Relaxed structures from a DFT study of As on Ge's site at the intrinsic stacking fault on (111) in Ge (Fd-3m)

They can include metastable forms, forms that only their symmetry keeps from distorting, and reference structures, such as a clean host or a free molecule. Many lattices were held, and may come from another functional. Learned potentials proposed many of the starting structures, and made any amorphous part.

A periodic cell with the fault and a point defect at one site (1 As and 191 Ge atoms), relaxed in r2SCAN:
192
Lattice="12.0491 -6.9566 0 0 13.9131 0 0 0 26.2725" pbc="T T T"
Ge 6.023 -3.477 2.444
Ge 10.032 -3.472 2.45
Ge 4.026 0.006 2.449
Ge 8.032 0 2.442
Ge 2.017 3.485 2.45
Ge 6.026 3.48 2.443
Ge 10.04 3.469 2.449
Ge 0 6.956 2.443
Ge 4.016 6.958 2.442
Ge 8.023 6.962 2.45
Ge 2.008 10.425 2.449
Ge 0 0.001 2.488
Ge 8.028 -4.635 3.269
Ge 2.027 -1.169 3.258
Ge 6.029 -1.161 3.266
Ge 10.04 -1.153 3.267
Ge 0 2.342 3.258
Ge 4.021 2.322 3.269
Ge 8.028 2.316 3.267
Ge 2.009 5.804 3.266
Ge 6.019 5.796 3.267
Ge 10.022 5.787 3.258
Ge -0.001 9.271 3.269
Ge 4.02 9.273 3.266
Ge 8.031 -4.636 5.728
Ge 2.003 -1.156 5.724
Ge 6.025 -1.158 5.725
Ge 10.04 -1.159 5.725
Ge 0 2.314 5.724
Ge 4.018 2.32 5.728
Ge 8.033 2.318 5.725
Ge 2.009 5.798 5.725
Ge 6.024 5.799 5.726
Ge 10.045 5.801 5.724
Ge 0 9.274 5.728
Ge 4.016 9.275 5.725
Ge 10.039 -5.795 6.544
Ge 4.015 -2.318 6.538
Ge 8.032 -2.317 6.545
Ge 2.01 1.161 6.543
Ge 6.025 1.16 6.544
Ge 10.04 1.159 6.545
Ge 0 4.638 6.539
Ge 4.016 4.639 6.545
Ge 8.033 4.639 6.539
Ge 2.008 8.116 6.545
Ge 6.023 8.116 6.545
Ge 0 11.593 6.544
Ge 10.041 -5.797 9.003
Ge 4.014 -2.318 8.999
Ge 8.033 -2.318 9.003
Ge 2.008 1.16 9.002
Ge 6.025 1.159 9.002
Ge 10.04 1.16 9.002
Ge 0 4.636 8.999
Ge 4.016 4.638 9.002
Ge 8.034 4.639 8.999
Ge 2.009 8.116 9.002
Ge 6.024 8.116 9.003
Ge 0 11.595 9.002
Ge 6.023 -3.477 9.82
Ge 10.041 -3.478 9.821
Ge 0 0.001 9.821
Ge 4.016 0 9.82
Ge 8.033 0 9.822
Ge 2.008 3.479 9.821
Ge 6.025 3.479 9.819
Ge 10.041 3.479 9.821
Ge 0 6.956 9.819
Ge 4.016 6.957 9.822
Ge 8.033 6.957 9.822
Ge 2.008 10.436 9.82
Ge 6.025 -3.478 12.295
Ge 10.042 -3.478 12.297
Ge 0 0 12.297
Ge 4.016 0 12.296
Ge 8.033 0 12.297
Ge 2.008 3.479 12.296
Ge 6.025 3.478 12.295
Ge 10.04 3.479 12.296
Ge 0 6.957 12.295
Ge 4.017 6.957 12.297
Ge 8.033 6.956 12.297
Ge 2.008 10.436 12.296
Ge 10.041 -5.797 13.118
Ge 4.017 -2.319 13.118
Ge 8.033 -2.319 13.117
Ge 2.008 1.16 13.117
Ge 6.024 1.159 13.117
Ge 10.041 1.16 13.117
Ge 0 4.639 13.119
Ge 4.017 4.638 13.117
Ge 8.032 4.637 13.119
Ge 2.008 8.117 13.117
Ge 6.025 8.116 13.117
Ge 0 11.594 13.117
Ge 10.041 -5.796 15.593
Ge 4.018 -2.319 15.594
Ge 8.033 -2.318 15.593
Ge 2.009 1.16 15.592
Ge 6.025 1.16 15.592
Ge 10.041 1.16 15.592
Ge 0 4.639 15.595
Ge 4.017 4.638 15.592
Ge 8.032 4.638 15.595
Ge 2.008 8.116 15.592
Ge 6.025 8.116 15.593
Ge 0 11.594 15.593
Ge 6.026 -3.479 16.414
Ge 10.041 -3.477 16.412
Ge 0 0 16.41
Ge 4.017 0.001 16.412
Ge 8.033 0.001 16.411
Ge 2.009 3.479 16.412
Ge 6.023 3.478 16.414
Ge 10.041 3.478 16.412
Ge 0 6.959 16.414
Ge 4.016 6.957 16.411
Ge 8.033 6.957 16.412
Ge 2.009 10.435 16.412
Ge 6.026 -3.479 18.873
Ge 10.04 -3.476 18.87
Ge 0 0.001 18.868
Ge 4.019 0.001 18.87
Ge 8.033 0.001 18.869
Ge 2.009 3.481 18.87
Ge 6.023 3.478 18.873
Ge 10.04 3.477 18.87
Ge 0 6.96 18.873
Ge 4.017 6.957 18.869
Ge 8.031 6.957 18.87
Ge 2.009 10.434 18.87
Ge 8.036 -4.639 19.692
Ge 2.009 -1.159 19.682
Ge 6.026 -1.159 19.688
Ge 10.041 -1.157 19.688
Ge 0 2.321 19.682
Ge 4.013 2.318 19.692
Ge 8.031 2.319 19.688
Ge 2.008 5.8 19.688
Ge 6.023 5.797 19.688
Ge 10.04 5.797 19.682
Ge 0 9.28 19.692
Ge 4.018 9.275 19.688
Ge 2.017 -1.163 22.142
Ge 6.027 -1.159 22.148
Ge 10.04 -1.156 22.148
Ge 0 2.33 22.142
Ge 8.031 2.318 22.148
Ge 2.009 5.801 22.148
Ge 6.022 5.798 22.148
Ge 10.032 5.793 22.142
Ge 4.018 9.274 22.148
Ge 8.031 -4.636 22.155
Ge 4.018 2.321 22.155
Ge 0 9.274 22.155
Ge 10.05 -5.801 22.952
Ge 4.022 -2.321 22.966
Ge 8.035 -2.317 22.971
Ge 1.999 1.155 22.953
Ge 6.024 1.157 22.97
Ge 10.039 1.162 22.97
Ge 0 4.645 22.966
Ge 4.014 4.64 22.971
Ge 8.027 4.635 22.966
Ge 2.01 8.119 22.97
Ge 6.025 8.114 22.971
Ge 0 11.606 22.953
Ge 10.002 -5.774 25.417
Ge 4.025 -2.323 25.424
Ge 8.033 -2.321 25.429
Ge 2.046 1.182 25.417
Ge 6.021 1.161 25.429
Ge 10.043 1.162 25.429
Ge 0 4.649 25.424
Ge 4.016 4.636 25.429
Ge 8.023 4.633 25.424
Ge 2.006 8.119 25.429
Ge 6.028 8.118 25.429
Ge -0.001 11.552 25.417
Ge 6.029 -3.48 26.257
Ge 10.051 -3.461 26.266
As 0 0.001 26.252
Ge 4.025 -0.016 26.266
Ge 8.033 0.001 26.255
Ge 1.998 3.496 26.266
Ge 6.019 3.476 26.257
Ge 10.021 3.48 26.266
Ge 8.024 6.94 26.266
Ge 0 6.964 26.257
Ge 4.017 6.958 26.255
Ge 2.027 10.437 26.266
